Relaxed structures from a DFT study of interstitial H at the (101) twin boundary in MnP-type NiSi

They can include metastable forms and reference structures, such as a clean host or a free molecule. Learned potentials proposed many of the starting structures, and made any amorphous part.

A slab (HNi112Si112), relaxed in r2SCAN with the first 40 atoms held:
225
Lattice="6.6893 7.5588 0 -6.6893 7.5588 0 0 0 38.27" pbc="T T F"
Ni -0.835 4.032 16.086
Ni -0.835 11.591 16.086
Ni 2.51 3.987 16.232
Si -2.513 5.596 16.167
Si 0.843 5.596 16.166
Si 4.176 5.596 16.167
Ni 2.51 11.546 16.232
Si 0.843 13.155 16.166
Ni -5.717 7.916 16.297
Ni -2.641 7.917 16.297
Ni 0.972 7.916 16.297
Ni 4.048 7.916 16.297
Ni -2.233 2.606 17.647
Ni 0.563 2.605 17.648
Ni -2.233 10.165 17.647
Ni 0.563 10.163 17.648
Si -0.835 8.24 17.679
Si 5.854 8.24 17.679
Si -4.179 8.942 17.774
Si 2.51 8.942 17.774
Si -4.178 5.164 18.203
Si 2.511 5.164 18.203
Si -0.835 4.461 18.295
Ni -2.232 6.383 18.331
Ni 0.562 6.382 18.329
Ni 4.457 6.383 18.331
Si -0.835 12.02 18.295
Ni 0.562 13.941 18.329
Ni -2.638 4.144 19.686
Ni 0.971 4.143 19.681
Ni -2.638 11.704 19.686
Ni 0.971 11.702 19.681
Si 0.845 1.825 19.814
Ni -4.18 7.777 19.752
Ni 2.509 7.777 19.752
Si -2.514 9.383 19.81
Si 0.845 9.383 19.814
Si 4.175 9.383 19.81
Ni -0.833 7.823 19.89
Ni 5.856 7.823 19.89
H -2.862 8.381 5.535
Ni -0.838 3.387 6.49
Ni 2.447 3.38 6.478
Si -0.679 5.597 6.54
Ni -2.177 7.268 6.459
Ni -0.795 11.122 6.505
Ni 2.525 11.146 6.49
Si 2.425 5.619 6.559
Si -4.111 5.864 6.552
Ni 0.849 7.262 6.566
Ni 3.988 7.259 6.558
Ni -5.871 7.35 6.579
Si -0.913 13.38 6.585
Si -3.947 8.685 6.798
Si 2.44 8.918 7.013
Si -0.712 8.911 7.076
Si -0.927 1.198 7.176
Si -2.516 10.696 7.827
Si -2.52 3.144 7.886
Si 0.807 3.131 7.903
Si 0.871 10.781 7.896
Si -2.426 6.294 8.495
Si 0.838 13.845 8.54
Si 0.845 6.25 8.574
Si 4.119 6.26 8.552
Ni -4.133 4.781 8.73
Ni -0.852 12.316 8.742
Ni 0.83 0.987 8.81
Ni -0.831 4.675 8.767
Ni 2.499 4.662 8.759
Ni -2.461 8.544 8.75
Ni 4.081 8.529 8.793
Ni 0.879 8.553 8.792
Ni -4.161 6.927 10.131
Ni -2.512 3.21 10.184
Ni 0.834 3.18 10.184
Ni -0.816 6.922 10.158
Ni 2.491 6.916 10.17
Ni 5.821 6.91 10.156
Ni -2.496 10.76 10.15
Ni 0.84 10.798 10.18
Si -0.859 1.603 10.289
Si -4.155 9.177 10.283
Si -0.819 9.183 10.304
Si 2.494 9.194 10.349
Si -4.171 4.734 10.974
Si -0.83 4.705 10.999
Si 2.507 4.705 10.991
Si -0.84 12.272 10.988
Si -2.494 6.639 11.702
Si 0.833 6.62 11.725
Si 4.169 6.632 11.72
Si -5.855 6.652 11.687
Si 0.837 2.159 12.28
Si -2.501 9.734 12.267
Si 0.834 9.75 12.29
Si 4.184 9.733 12.288
Ni -4.168 8.154 12.437
Ni 5.849 8.15 12.482
Ni -0.825 8.161 12.483
Ni 2.5 8.158 12.459
Ni 0.849 12.005 12.544
Ni -2.514 4.432 12.552
Ni 0.844 4.415 12.559
Ni -2.511 11.982 12.551
Ni -0.835 2.784 13.847
Ni -0.84 10.35 13.846
Ni -4.178 10.378 13.85
Ni 2.51 10.386 13.858
Ni -5.855 6.645 13.968
Ni -2.498 6.644 13.973
Ni 0.829 6.645 13.987
Ni 4.178 6.644 13.983
Si -0.836 5.074 14.114
Si -0.835 12.642 14.111
Si -4.179 5.078 14.173
Si 2.507 5.07 14.173
Si -4.178 8.179 14.669
Si 2.508 8.187 14.682
Si -0.836 8.149 14.798
Si 5.854 8.142 14.794
Si 0.836 2.521 15.403
Si -2.509 10.081 15.405
Si 0.832 10.083 15.405
Si 4.186 10.081 15.406
Si -2.505 6.311 20.572
Si 0.834 6.308 20.57
Si 4.185 6.311 20.572
Si 0.833 13.867 20.57
Si -0.834 4.372 21.178
Si -0.834 11.931 21.179
Si 2.508 4.409 21.303
Si 2.508 11.967 21.302
Si -4.18 8.863 21.81
Si 2.509 8.863 21.81
Si -0.835 1.306 21.867
Si -0.835 8.865 21.867
Ni -2.504 2.87 22.009
Ni 0.832 2.871 22.004
Ni -2.504 10.429 22.009
Ni 0.832 10.43 22.004
Ni -4.183 6.613 22.123
Ni -0.834 6.577 22.129
Ni 2.506 6.613 22.124
Ni -0.834 14.136 22.129
Ni -5.846 8.219 23.443
Ni -2.513 8.217 23.439
Ni 0.844 8.219 23.443
Ni 4.177 8.217 23.439
Ni -0.828 4.378 23.49
Ni 2.505 4.379 23.532
Ni -0.828 11.937 23.49
Ni 2.505 11.938 23.531
Si -2.505 5.951 23.669
Si 0.837 5.967 23.692
Si 4.184 5.952 23.669
Si 0.837 13.526 23.692
Si -2.506 2.862 24.275
Si 0.835 2.862 24.274
Si -2.506 10.42 24.275
Si 0.834 10.421 24.274
Si -0.828 0.94 25.005
Si -4.186 8.505 25.01
Si -0.828 8.499 25.005
Si 2.504 8.505 25.01
Si -4.188 5.415 25.646
Si -0.829 5.407 25.633
Si 2.501 5.415 25.646
Si -0.829 12.966 25.633
Ni -0.837 3.152 25.838
Ni 2.509 3.156 25.844
Ni -5.855 6.989 25.839
Ni -2.508 6.996 25.758
Ni 0.834 6.989 25.839
Ni 4.182 6.996 25.758
Ni -0.837 10.711 25.838
Ni 2.509 10.714 25.844
Ni -2.505 4.742 27.178
Ni 4.184 4.742 27.179
Ni 0.837 4.796 27.216
Ni 0.837 12.354 27.216
Ni -4.194 8.473 27.276
Ni -0.82 8.473 27.275
Ni 2.496 8.473 27.276
Ni 5.869 8.473 27.275
Si 0.837 2.51 27.406
Si -2.508 10.058 27.443
Si 0.837 10.068 27.406
Si 4.182 10.058 27.442
Si -2.506 6.925 27.982
Si 4.183 6.925 27.982
Si -5.852 6.982 28.2
Si 0.837 6.982 28.2
Si -4.161 5.04 28.792
Si -0.852 5.04 28.793
Si 2.528 5.04 28.792
Si -0.852 12.598 28.793
Si -0.848 1.984 29.338
Si -4.169 9.541 29.344
Si -0.848 9.542 29.339
Si 2.52 9.541 29.344
Ni 0.837 3.505 29.452
Ni 0.837 11.063 29.452
Ni -2.508 3.544 29.618
Ni -2.509 11.103 29.619
Ni -3.929 7.234 29.694
Ni -1.086 7.235 29.695
Ni 2.76 7.234 29.694
Ni 5.604 7.235 29.695
Ni -0.412 5.075 30.997
Ni 2.089 5.077 30.996
Si -2.506 5.748 30.989
Si 4.183 5.747 30.988
Ni -0.412 12.634 30.997
Ni 2.089 12.635 30.995
Si -5.852 7.025 31.054
Si 0.837 7.025 31.053
Si -2.504 8.924 31.164
Si 4.185 8.925 31.165
Ni -0.338 1.414 31.413
Ni -4.668 8.965 31.423
Ni -0.339 8.972 31.414
Ni 2.021 8.966 31.422
Si 0.845 3.309 31.802
Si 0.843 10.868 31.802

A slab (HNi112Si112), relaxed in r2SCAN with the first 40 atoms held:
225
Lattice="6.6893 7.5588 0 -6.6893 7.5588 0 0 0 38.27" pbc="T T F"
Ni -0.835 4.032 16.086
Ni -0.835 11.591 16.086
Ni 2.51 3.987 16.232
Si -2.513 5.596 16.167
Si 0.843 5.596 16.166
Si 4.176 5.596 16.167
Ni 2.51 11.546 16.232
Si 0.843 13.155 16.166
Ni -5.717 7.916 16.297
Ni -2.641 7.917 16.297
Ni 0.972 7.916 16.297
Ni 4.048 7.916 16.297
Ni -2.233 2.606 17.647
Ni 0.563 2.605 17.648
Ni -2.233 10.165 17.647
Ni 0.563 10.163 17.648
Si -0.835 8.24 17.679
Si 5.854 8.24 17.679
Si -4.179 8.942 17.774
Si 2.51 8.942 17.774
Si -4.178 5.164 18.203
Si 2.511 5.164 18.203
Si -0.835 4.461 18.295
Ni -2.232 6.383 18.331
Ni 0.562 6.382 18.329
Ni 4.457 6.383 18.331
Si -0.835 12.02 18.295
Ni 0.562 13.941 18.329
Ni -2.638 4.144 19.686
Ni 0.971 4.143 19.681
Ni -2.638 11.704 19.686
Ni 0.971 11.702 19.681
Si 0.845 1.825 19.814
Ni -4.18 7.777 19.752
Ni 2.509 7.777 19.752
Si -2.514 9.383 19.81
Si 0.845 9.383 19.814
Si 4.175 9.383 19.81
Ni -0.833 7.823 19.89
Ni 5.856 7.823 19.89
Ni -0.836 3.484 6.492
Ni 2.509 3.48 6.495
Si -4.181 5.721 6.547
Si -0.836 5.727 6.55
Si 2.511 5.721 6.547
Ni -5.851 7.279 6.547
Ni -2.513 7.28 6.548
Ni 0.842 7.28 6.547
Ni 4.181 7.28 6.547
Ni -0.836 11.04 6.492
Ni 2.509 11.039 6.495
Si -0.835 13.282 6.549
Si -0.836 1.275 7.083
Si -4.182 8.833 7.093
Si -0.836 8.831 7.086
Si 2.511 8.833 7.093
Si -2.506 3.149 7.879
Si 0.835 3.148 7.879
Si -2.506 10.706 7.879
Si 0.835 10.706 7.879
Si -2.507 6.268 8.538
Si 0.837 6.268 8.537
Si 4.184 6.268 8.538
Si 0.836 13.827 8.537
Ni -0.835 4.717 8.748
Ni 2.51 4.717 8.747
Ni -0.835 12.274 8.748
Ni 2.509 12.276 8.747
Ni 0.83 0.975 8.788
Ni -2.503 8.533 8.788
Ni 0.832 8.533 8.788
Ni 4.188 8.534 8.787
Ni -4.181 6.922 10.149
Ni 2.51 6.922 10.149
Ni -2.508 3.211 10.177
Ni 0.835 3.211 10.177
Ni -0.836 6.92 10.155
Ni 5.854 6.92 10.155
Ni -2.508 10.77 10.177
Ni 0.836 10.77 10.177
Si -0.837 1.619 10.32
Si -4.182 9.183 10.303
Si -0.837 9.178 10.319
Si 2.509 9.183 10.303
Si -0.834 4.714 10.987
Si 2.511 4.719 10.982
Si -0.834 12.272 10.987
Si 2.511 12.278 10.982
Si -5.854 6.637 11.704
Si -2.506 6.638 11.704
Si 0.836 6.638 11.704
Si 4.184 6.638 11.704
Si 0.837 2.176 12.282
Si -2.505 9.734 12.283
Si 0.837 9.735 12.282
Si 4.184 9.734 12.283
Ni -4.18 8.158 12.445
Ni 2.51 8.158 12.445
Ni -0.834 8.156 12.487
Ni 5.856 8.156 12.487
Ni -2.512 4.431 12.55
Ni 0.845 4.431 12.55
Ni -2.512 11.989 12.55
Ni 0.845 11.99 12.55
Ni -0.836 2.787 13.848
Ni -0.836 10.346 13.848
Ni -4.18 10.383 13.854
Ni 2.509 10.383 13.854
Ni -5.858 6.643 13.975
Ni -2.504 6.643 13.975
Ni 0.832 6.643 13.975
Ni 4.186 6.643 13.975
Si -0.836 5.077 14.112
Si -0.836 12.636 14.112
Si -4.18 5.074 14.173
Si 2.509 5.074 14.173
Si -4.18 8.181 14.673
Si 2.51 8.181 14.673
Si -0.835 8.145 14.797
Si 5.854 8.145 14.798
Si 0.835 2.522 15.405
Si -2.506 10.081 15.405
Si 0.835 10.081 15.405
Si 4.183 10.081 15.405
Si -2.505 6.31 20.571
Si 0.834 6.307 20.569
Si 4.184 6.31 20.571
Si 0.834 13.866 20.569
Si -0.833 4.371 21.177
Si -0.833 11.93 21.176
Si 2.508 4.408 21.302
Si 2.508 11.966 21.301
Si -4.181 8.862 21.812
Si 2.509 8.862 21.812
Si -0.834 1.305 21.87
Si -0.835 8.863 21.87
Ni -2.503 2.869 22.009
Ni 0.832 2.869 22.011
Ni -2.504 10.428 22.008
Ni 0.832 10.427 22.009
Ni -4.183 6.612 22.121
Ni -0.834 6.576 22.126
Ni 2.507 6.613 22.121
Ni -0.834 14.135 22.126
Ni -2.514 8.216 23.438
Ni 4.178 8.216 23.437
Ni -0.83 4.374 23.487
Ni 2.506 4.374 23.529
Ni -5.846 8.219 23.452
Ni 0.844 8.217 23.451
Ni -0.829 11.931 23.485
Ni 2.505 11.931 23.528
Si -2.506 5.95 23.668
Si 0.837 5.963 23.684
Si 4.185 5.95 23.668
Si 0.837 13.521 23.682
Si -2.507 2.858 24.274
Si 0.834 2.864 24.284
Si -2.505 10.416 24.274
Si 0.834 10.418 24.282
Si -4.179 8.501 25.023
Si -0.836 8.492 25.016
Si 2.511 8.497 25.021
Si 5.855 8.496 25.017
Si -4.185 5.406 25.635
Si -0.834 5.402 25.622
Si 2.505 5.411 25.636
Si -0.832 12.956 25.621
Ni -0.845 3.146 25.844
Ni 2.517 3.149 25.849
Ni -5.855 6.988 25.826
Ni -2.511 6.987 25.767
Ni 0.834 6.989 25.831
Ni 4.186 6.987 25.766
Ni -0.842 10.701 25.843
Ni 2.514 10.705 25.848
Ni -2.505 4.736 27.182
Ni 4.183 4.736 27.182
Ni 0.837 4.794 27.179
Ni 0.837 12.343 27.182
Ni -0.824 0.93 27.296
Ni -4.19 8.49 27.296
Ni -0.836 8.484 27.29
Ni 2.511 8.484 27.29
Si 0.837 2.507 27.395
Si 0.836 10.051 27.402
Si -2.508 10.062 27.473
Si 4.183 10.062 27.472
Si -2.513 6.933 27.995
Si 4.189 6.933 27.995
Si -5.852 6.981 28.157
Si 0.836 6.991 28.178
Si -4.174 5.04 28.75
Si -0.839 5.054 28.751
Si 2.514 5.054 28.75
Si -0.84 12.599 28.751
Si -0.838 1.982 29.441
Ni 0.837 3.53 29.386
Si -4.18 9.541 29.444
Si -0.846 9.539 29.428
Si 2.518 9.539 29.429
Ni 0.837 11.071 29.395
Ni -2.502 3.591 29.62
Ni -3.999 7.213 29.649
Ni -1.032 7.218 29.644
Ni 2.705 7.217 29.642
Ni -2.515 11.15 29.62
Ni 5.672 7.215 29.65
Si -2.508 5.825 30.919
Si 4.183 5.825 30.919
Ni -0.429 5.044 30.963
Ni 2.104 5.045 30.962
Si -5.853 6.895 30.977
Si 0.837 6.981 31.031
Ni -0.442 12.559 30.967
Ni 2.116 12.559 30.967
Si -2.533 9.521 31.381
Si 4.207 9.52 31.381
Ni -0.373 1.257 31.547
Ni -4.642 8.813 31.549
Ni -0.41 8.852 31.506
Ni 2.084 8.851 31.507
Si 0.84 3.191 31.628
Si 0.837 10.715 31.676
H -5.854 8.048 32.43

A slab (HNi112Si112), relaxed in r2SCAN with the first 40 atoms held:
225
Lattice="6.6893 7.5588 0 -6.6893 7.5588 0 0 0 38.27" pbc="T T F"
Ni -0.835 4.032 16.086
Ni -0.835 11.591 16.086
Ni 2.51 3.987 16.232
Si -2.513 5.596 16.167
Si 0.843 5.596 16.166
Si 4.176 5.596 16.167
Ni 2.51 11.546 16.232
Si 0.843 13.155 16.166
Ni -5.717 7.916 16.297
Ni -2.641 7.917 16.297
Ni 0.972 7.916 16.297
Ni 4.048 7.916 16.297
Ni -2.233 2.606 17.647
Ni 0.563 2.605 17.648
Ni -2.233 10.165 17.647
Ni 0.563 10.163 17.648
Si -0.835 8.24 17.679
Si 5.854 8.24 17.679
Si -4.179 8.942 17.774
Si 2.51 8.942 17.774
Si -4.178 5.164 18.203
Si 2.511 5.164 18.203
Si -0.835 4.461 18.295
Ni -2.232 6.383 18.331
Ni 0.562 6.382 18.329
Ni 4.457 6.383 18.331
Si -0.835 12.02 18.295
Ni 0.562 13.941 18.329
Ni -2.638 4.144 19.686
Ni 0.971 4.143 19.681
Ni -2.638 11.704 19.686
Ni 0.971 11.702 19.681
Si 0.845 1.825 19.814
Ni -4.18 7.777 19.752
Ni 2.509 7.777 19.752
Si -2.514 9.383 19.81
Si 0.845 9.383 19.814
Si 4.175 9.383 19.81
Ni -0.833 7.823 19.89
Ni 5.856 7.823 19.89
H -0.858 2.192 5.622
Ni -0.837 3.482 6.501
Ni 2.511 3.467 6.497
Si -0.827 5.717 6.548
Ni -0.838 11.029 6.488
Ni 2.509 11.044 6.499
Si -0.845 13.268 6.55
Si -4.183 5.719 6.563
Si 2.512 5.698 6.556
Ni -5.847 7.255 6.557
Ni -2.507 7.268 6.558
Ni 0.856 7.264 6.556
Ni 4.154 7.253 6.556
Si -0.844 1.245 7.047
Si -4.177 8.823 7.091
Si -0.827 8.822 7.083
Si 2.505 8.839 7.079
Si -2.521 3.183 7.909
Si 0.849 3.176 7.905
Si -2.505 10.695 7.88
Si 0.834 10.7 7.877
Si -2.509 6.262 8.546
Si 0.846 6.261 8.545
Si 4.185 6.26 8.547
Si 0.828 13.82 8.546
Ni -0.832 4.707 8.748
Ni 0.818 0.989 8.76
Ni 2.52 4.706 8.763
Ni -2.498 8.527 8.79
Ni 0.837 8.529 8.788
Ni 4.192 8.55 8.758
Ni -0.837 12.262 8.751
Ni 2.5 12.274 8.761
Ni -4.189 6.92 10.149
Ni 5.851 6.925 10.144
Ni -2.512 3.215 10.19
Ni 0.839 3.212 10.188
Ni -0.833 6.911 10.155
Ni 2.518 6.92 10.15
Ni -2.507 10.761 10.18
Ni 0.835 10.764 10.178
Si -0.839 1.623 10.326
Si -4.186 9.179 10.293
Si -0.834 9.171 10.319
Si 2.513 9.181 10.297
Si -0.833 4.712 10.992
Si 2.518 4.718 10.993
Si -0.835 12.272 10.985
Si 2.504 12.278 10.993
Si -5.859 6.637 11.705
Si -2.508 6.639 11.703
Si 0.84 6.636 11.705
Si 4.188 6.636 11.707
Si 0.837 2.173 12.287
Si -2.505 9.729 12.283
Si 0.837 9.732 12.283
Si 4.183 9.733 12.288
Ni -4.182 8.155 12.443
Ni 2.512 8.156 12.445
Ni -0.832 8.15 12.485
Ni 5.855 8.155 12.487
Ni -2.512 4.43 12.551
Ni 0.846 4.429 12.552
Ni -2.506 11.987 12.552
Ni 0.838 11.989 12.552
Ni -0.836 10.344 13.848
Ni -0.836 2.786 13.851
Ni -4.178 10.382 13.853
Ni 2.507 10.383 13.854
Ni -5.86 6.643 13.976
Ni -2.504 6.641 13.973
Ni 0.832 6.642 13.975
Ni 4.187 6.643 13.976
Si -0.835 5.076 14.111
Si -0.836 12.635 14.115
Si -4.181 5.075 14.172
Si 2.512 5.074 14.173
Si -4.18 8.179 14.672
Si 2.51 8.18 14.673
Si -0.835 8.145 14.797
Si 5.854 8.146 14.8
Si 0.836 2.522 15.406
Si -2.505 10.08 15.405
Si 0.834 10.08 15.405
Si 4.182 10.081 15.405
Si -2.505 6.311 20.572
Si 0.833 6.307 20.57
Si 4.184 6.311 20.572
Si 0.833 13.866 20.57
Si -0.834 4.372 21.178
Si -0.834 11.931 21.178
Si 2.508 4.409 21.302
Si 2.508 11.967 21.302
Si -4.18 8.863 21.809
Si 2.509 8.863 21.809
Si -0.835 1.306 21.867
Si -0.835 8.865 21.867
Ni -2.504 2.87 22.01
Ni 0.832 2.871 22.004
Ni -2.504 10.429 22.009
Ni 0.832 10.43 22.004
Ni -4.183 6.613 22.123
Ni -0.834 6.578 22.129
Ni 2.506 6.613 22.123
Ni -0.834 14.137 22.128
Ni -5.845 8.219 23.443
Ni -2.513 8.218 23.439
Ni 0.844 8.219 23.443
Ni 4.177 8.218 23.439
Ni -0.828 4.378 23.49
Ni 2.505 4.379 23.531
Ni -0.828 11.937 23.49
Ni 2.505 11.938 23.531
Si -2.505 5.952 23.669
Si 0.837 5.967 23.692
Si 4.184 5.952 23.669
Si 0.837 13.526 23.692
Si -2.506 2.862 24.275
Si 0.835 2.863 24.274
Si -2.506 10.421 24.275
Si 0.834 10.421 24.274
Si -0.828 0.94 25.005
Si -4.185 8.505 25.011
Si -0.828 8.499 25.005
Si 2.504 8.505 25.011
Si -4.188 5.415 25.646
Si -0.829 5.407 25.632
Si 2.501 5.415 25.646
Si -0.829 12.966 25.632
Ni -0.836 3.152 25.838
Ni 2.509 3.156 25.844
Ni -5.855 6.99 25.838
Ni -2.508 6.996 25.758
Ni 0.834 6.99 25.838
Ni 4.182 6.996 25.758
Ni -0.837 10.711 25.838
Ni 2.509 10.715 25.844
Ni -2.505 4.743 27.178
Ni 4.184 4.743 27.178
Ni 0.837 4.796 27.214
Ni 0.837 12.355 27.215
Ni -4.194 8.475 27.277
Ni -0.821 8.475 27.275
Ni 2.496 8.475 27.277
Ni 5.869 8.475 27.275
Si 0.837 2.51 27.406
Si -2.508 10.059 27.443
Si 0.837 10.069 27.406
Si 4.182 10.059 27.443
Si -2.506 6.926 27.981
Si 4.183 6.926 27.981
Si -5.852 6.983 28.199
Si 0.837 6.983 28.199
Si -4.161 5.041 28.79
Si -0.852 5.041 28.792
Si 2.528 5.041 28.79
Si -0.852 12.599 28.792
Si -0.847 1.985 29.339
Si -4.171 9.542 29.348
Si -0.848 9.544 29.339
Si 2.519 9.542 29.348
Ni 0.837 3.507 29.45
Ni 0.837 11.065 29.45
Ni -2.508 3.545 29.617
Ni -2.509 11.104 29.617
Ni -3.929 7.234 29.693
Ni -1.085 7.236 29.694
Ni 2.76 7.234 29.693
Ni 5.605 7.236 29.694
Ni -0.411 5.073 30.996
Ni 2.09 5.076 30.994
Si -2.505 5.749 30.986
Si 4.184 5.749 30.986
Ni -0.411 12.632 30.996
Ni 2.09 12.635 30.994
Si -5.852 7.023 31.051
Si 0.837 7.023 31.051
Si -2.502 8.932 31.165
Si 4.187 8.932 31.165
Ni -0.337 1.411 31.413
Ni -4.666 8.959 31.428
Ni -0.337 8.97 31.414
Ni 2.023 8.959 31.427
Si 0.85 3.305 31.798
Si 0.849 10.864 31.798
